Relaxed structures from a DFT study of these cases:
- Ni (Fm-3m)
- pseudomorphic Ni on fcc Co(111)

They can include metastable forms and reference structures, such as a clean host or a free molecule. Learned potentials proposed many of the starting structures, and made any amorphous part.

Whole layers (Co8Ni, net moment 15.5 μB), relaxed in r2SCAN+rVV10 with the first 2 atoms held:
9
Lattice="2.4772 0 0 1.2386 2.1453 0 0 0 36.2" pbc="T T F"
Co 1.239 0.715 2
Co 2.477 1.43 4.023
Co 0 0 6.052
Co 1.239 0.715 8.072
Co 2.477 1.43 10.093
Co 0 0 12.115
Co 1.239 0.715 14.134
Co 2.477 1.43 16.154
Ni 0 0 18.133

Whole layers (Co8Ni, net moment 15.5 μB), relaxed in r2SCAN+rVV10 with the first 2 atoms held:
9
Lattice="2.4772 0 0 1.2386 2.1453 0 0 0 36.2" pbc="T T F"
Co 1.239 0.715 2
Co 2.477 1.43 4.023
Co 0 0 6.052
Co 1.239 0.715 8.07
Co 2.477 1.43 10.092
Co 0 0 12.111
Co 1.239 0.715 14.14
Co 2.477 1.43 16.137
Ni 1.239 0.715 18.119

Whole layers (Co8Ni, net moment 13.7 μB), relaxed in PBEsol with the first 2 atoms held:
9
Lattice="2.4512 0 0 1.2256 2.1228 0 0 0 35.8206" pbc="T T F"
Co 1.226 0.708 1.979
Co 2.451 1.415 3.98
Co 0 0 6.002
Co 1.226 0.708 7.99
Co 2.451 1.415 10
Co 0 0 11.991
Co 1.226 0.708 14.007
Co 2.451 1.415 15.981
Ni 1.226 0.708 17.94

Whole layers (Co8Ni, net moment 13.8 μB), relaxed in rev-vdW-DF2 with the first 2 atoms held:
9
Lattice="2.473 0 0 1.2365 2.1416 0 0 0 36.1381" pbc="T T F"
Co 1.236 0.714 1.997
Co 2.473 1.428 4.016
Co 0 0 6.056
Co 1.236 0.714 8.062
Co 2.473 1.428 10.09
Co 0 0 12.1
Co 1.236 0.714 14.134
Co 2.473 1.428 16.124
Ni 1.236 0.714 18.106

Whole layers (Co8Ni, net moment 14.5 μB), relaxed in RPBE with the first 2 atoms held:
9
Lattice="2.5149 0 0 1.2574 2.178 0 0 0 36.7506" pbc="T T F"
Co 1.257 0.726 2.03
Co 2.515 1.452 4.084
Co 0 0 6.157
Co 1.257 0.726 8.199
Co 2.515 1.452 10.258
Co 0 0 12.303
Co 1.257 0.726 14.368
Co 2.515 1.452 16.395
Ni 1.257 0.726 18.407

Whole layers (Co8Ni2, net moment 16.3 μB), relaxed in r2SCAN+rVV10 with the first 2 atoms held:
10
Lattice="2.4772 0 0 1.2386 2.1453 0 0 0 36.2" pbc="T T F"
Co 1.239 0.715 2
Co 2.477 1.43 4.023
Co 0 0 6.053
Co 1.239 0.715 8.074
Co 2.477 1.43 10.096
Co 1.239 2.145 12.118
Co 1.239 0.715 14.146
Co 2.477 1.43 16.136
Ni 1.239 0.715 18.139
Ni 2.477 1.43 20.131

Whole layers (Co8Ni2, net moment 16.2 μB), relaxed in r2SCAN+rVV10 with the first 2 atoms held:
10
Lattice="2.4772 0 0 1.2386 2.1453 0 0 0 36.2" pbc="T T F"
Co 1.239 0.715 2
Co 2.477 1.43 4.023
Co 1.239 2.144 6.055
Co 1.239 0.712 8.078
Co 2.477 1.426 10.102
Co 1.239 2.14 12.125
Co 1.239 0.709 14.155
Co 2.477 1.424 16.145
Ni 1.239 0.707 18.148
Ni 1.239 2.137 20.135

Whole layers (Co8Ni2, net moment 14.3 μB), relaxed in PBEsol with the first 2 atoms held:
10
Lattice="2.4512 0 0 1.2256 2.1228 0 0 0 35.8206" pbc="T T F"
Co 1.226 0.708 1.979
Co 2.451 1.415 3.98
Co 1.226 2.118 6.004
Co 1.226 0.7 7.992
Co 2.451 1.404 10.003
Co 1.226 2.108 11.994
Co 1.226 0.69 14.013
Co 2.451 1.396 15.988
Ni 1.226 0.687 17.97
Ni 1.226 2.101 19.963

Whole layers (Co8Ni2, net moment 14.5 μB), relaxed in rev-vdW-DF2 with the first 2 atoms held:
10
Lattice="2.473 0 0 1.2365 2.1416 0 0 0 36.1381" pbc="T T F"
Co 1.236 0.714 1.997
Co 2.473 1.428 4.016
Co 1.236 2.141 6.057
Co 1.236 0.713 8.064
Co 2.473 1.426 10.093
Co 1.237 2.14 12.103
Co 1.236 0.712 14.141
Co 2.473 1.425 16.132
Ni 1.237 0.71 18.135
Ni 1.237 2.138 20.152

Whole layers (Co8Ni2, net moment 15 μB), relaxed in RPBE with the first 2 atoms held:
10
Lattice="2.5149 0 0 1.2574 2.178 0 0 0 36.7506" pbc="T T F"
Co 1.257 0.726 2.03
Co 2.515 1.452 4.084
Co 2.515 0 6.156
Co 1.257 0.727 8.198
Co 2.515 1.453 10.257
Co 2.515 0.001 12.302
Co 1.257 0.727 14.369
Co 2.515 1.454 16.393
Ni 1.257 0.728 18.429
Ni 2.515 0.002 20.475

Whole layers (Co8Ni3, net moment 16.9 μB), relaxed in r2SCAN+rVV10 with the first 2 atoms held:
11
Lattice="2.4772 0 0 1.2386 2.1453 0 0 0 36.2" pbc="T T F"
Co 1.239 0.715 2
Co 2.477 1.43 4.023
Co 0 0 6.053
Co 1.239 0.716 8.073
Co 2.477 1.431 10.095
Co 2.477 0.001 12.116
Co 1.239 0.716 14.145
Co 2.477 1.431 16.135
Ni 1.239 0.717 18.136
Ni 2.477 0.002 20.154
Ni 1.239 0.717 22.139

Whole layers (Co8Ni3, net moment 16.9 μB), relaxed in r2SCAN+rVV10 with the first 2 atoms held:
11
Lattice="2.4772 0 0 1.2386 2.1453 0 0 0 36.2" pbc="T T F"
Co 1.239 0.715 2
Co 2.477 1.43 4.023
Co 0 0 6.053
Co 1.239 0.715 8.072
Co 2.477 1.43 10.095
Co 1.239 2.145 12.115
Co 1.239 0.714 14.145
Co 2.477 1.429 16.133
Ni 1.239 0.714 18.142
Ni 1.239 2.144 20.154
Ni 2.477 1.428 22.121

Whole layers (Co8Ni3, net moment 14.9 μB), relaxed in PBEsol with the first 2 atoms held:
11
Lattice="2.4512 0 0 1.2256 2.1228 0 0 0 35.8206" pbc="T T F"
Co 1.226 0.708 1.979
Co 2.451 1.415 3.98
Co 0 0 6.003
Co 1.226 0.708 7.991
Co 2.451 1.416 10.002
Co 2.451 0.001 11.993
Co 1.226 0.709 14.011
Co 2.451 1.416 15.984
Ni 1.226 0.709 17.973
Ni 2.451 0.001 19.99
Ni 2.451 1.416 21.961

Whole layers (Co8Ni3, net moment 15 μB), relaxed in rev-vdW-DF2 with the first 2 atoms held:
11
Lattice="2.473 0 0 1.2365 2.1416 0 0 0 36.1381" pbc="T T F"
Co 1.236 0.714 1.997
Co 2.473 1.428 4.016
Co 0 0 6.056
Co 1.236 0.714 8.062
Co 2.473 1.428 10.091
Co 0 0.001 12.099
Co 1.237 0.714 14.136
Co 2.473 1.428 16.125
Ni 1.237 0.714 18.134
Ni 2.473 0.001 20.171
Ni 2.473 1.428 22.164

Whole layers (Co8Ni3, net moment 15.7 μB), relaxed in RPBE with the first 2 atoms held:
11
Lattice="2.5149 0 0 1.2574 2.178 0 0 0 36.7506" pbc="T T F"
Co 1.257 0.726 2.03
Co 2.515 1.452 4.084
Co 0 0 6.158
Co 1.257 0.726 8.2
Co 2.515 1.452 10.261
Co 0 0 12.306
Co 1.257 0.726 14.374
Co 2.515 1.452 16.397
Ni 1.257 0.726 18.44
Ni 0 0 20.513
Ni 2.515 1.452 22.534

Whole layers (Co8Ni, net moment 15.4 μB), relaxed in r2SCAN+rVV10 with the first 2 atoms held:
9
Lattice="2.4772 0 0 1.2386 2.1453 0 0 0 36.2" pbc="T T F"
Co 1.239 0.715 2
Co 2.477 1.43 4.023
Co 0 0 6.053
Co 1.239 0.715 8.073
Co 2.477 1.43 10.095
Co 0 0 12.12
Co 1.239 0.715 14.123
Ni 2.477 1.43 16.153
Co 0 0 18.123

Whole layers (Co8Ni, net moment 15.4 μB), relaxed in r2SCAN+rVV10 with the first 2 atoms held:
9
Lattice="2.4772 0 0 1.2386 2.1453 0 0 0 36.2" pbc="T T F"
Co 1.239 0.715 2
Co 2.477 1.43 4.023
Co 0 0 6.053
Co 1.239 0.715 8.074
Co 2.477 1.43 10.095
Co 0 0 12.119
Co 1.239 0.715 14.128
Ni 2.477 1.43 16.148
Co 1.239 0.715 18.096

Whole layers (Co8Ni, net moment 13.8 μB), relaxed in PBEsol with the first 2 atoms held:
9
Lattice="2.4512 0 0 1.2256 2.1228 0 0 0 35.8206" pbc="T T F"
Co 1.226 0.708 1.979
Co 2.451 1.415 3.98
Co 0 0 6.001
Co 1.226 0.708 7.994
Co 2.451 1.415 9.998
Co 0 0 12.002
Co 1.226 0.708 13.993
Ni 2.451 1.415 16.008
Co 1.226 0.708 17.971

Whole layers (Co8Ni, net moment 13.9 μB), relaxed in rev-vdW-DF2 with the first 2 atoms held:
9
Lattice="2.473 0 0 1.2365 2.1416 0 0 0 36.1381" pbc="T T F"
Co 1.236 0.714 1.997
Co 2.473 1.428 4.016
Co 0 0 6.056
Co 1.236 0.714 8.067
Co 2.473 1.428 10.09
Co 0 0 12.113
Co 1.237 0.714 14.122
Ni 2.473 1.428 16.157
Co 1.237 0.714 18.142

Whole layers (Co8Ni, net moment 14.5 μB), relaxed in RPBE with the first 2 atoms held:
9
Lattice="2.5149 0 0 1.2574 2.178 0 0 0 36.7506" pbc="T T F"
Co 1.257 0.726 2.03
Co 2.515 1.452 4.084
Co 0 0 6.154
Co 1.257 0.726 8.2
Co 2.515 1.452 10.254
Co 0 0 12.311
Co 1.257 0.726 14.35
Ni 2.515 1.452 16.421
Co 1.257 0.726 18.431
